Relaxed point defects in NbTa4C5 (R-3m)

Each is one defect in a periodic cell, named by the atoms that it adds and removes. Nearby atoms may have rearranged, and its site needn't be the most stable one. Unless it was free, the lattice is the bulk crystal's, which may come from another functional.

One interstitial H atom (C15HNb3Ta12), relaxed in r2SCAN with the lattice free:
31
Lattice="4.7579 2.7497 -0.001 -4.7579 2.7497 -0.001 0 -7.3373 12.9113" pbc="T T T"
Nb -0.155 0.087 0.04
Nb 1.588 2.57 0.041
Nb -1.428 2.837 0.039
C -1.608 0.93 1.317
C 1.588 0.889 1.318
C 0.026 3.679 1.316
Ta -3.17 1.834 2.517
Ta 0.001 1.834 2.639
Ta 3.174 1.834 2.639
C -3.17 0.002 3.884
C 0.004 -0.001 3.885
C 3.172 -0.001 3.885
Ta 0.015 -1.826 5.168
Ta -1.597 0.924 5.167
Ta 1.588 0.904 5.171
C -1.584 -0.919 6.447
C 0.002 1.831 6.446
C 1.588 -0.919 6.455
Ta -1.581 -2.755 7.734
Ta -0.001 -0.006 7.733
Ta 1.588 -2.754 7.752
C -3.17 -1.819 9.02
C 0.016 -1.844 9.023
C 3.159 -1.844 9.023
Ta -0.029 -3.683 10.293
Ta 3.205 -3.683 10.293
Ta -3.17 -3.634 10.298
C 1.588 -2.752 11.52
C 0.004 -5.503 11.575
C -1.586 -2.753 11.574
H 1.588 -2.754 12.642
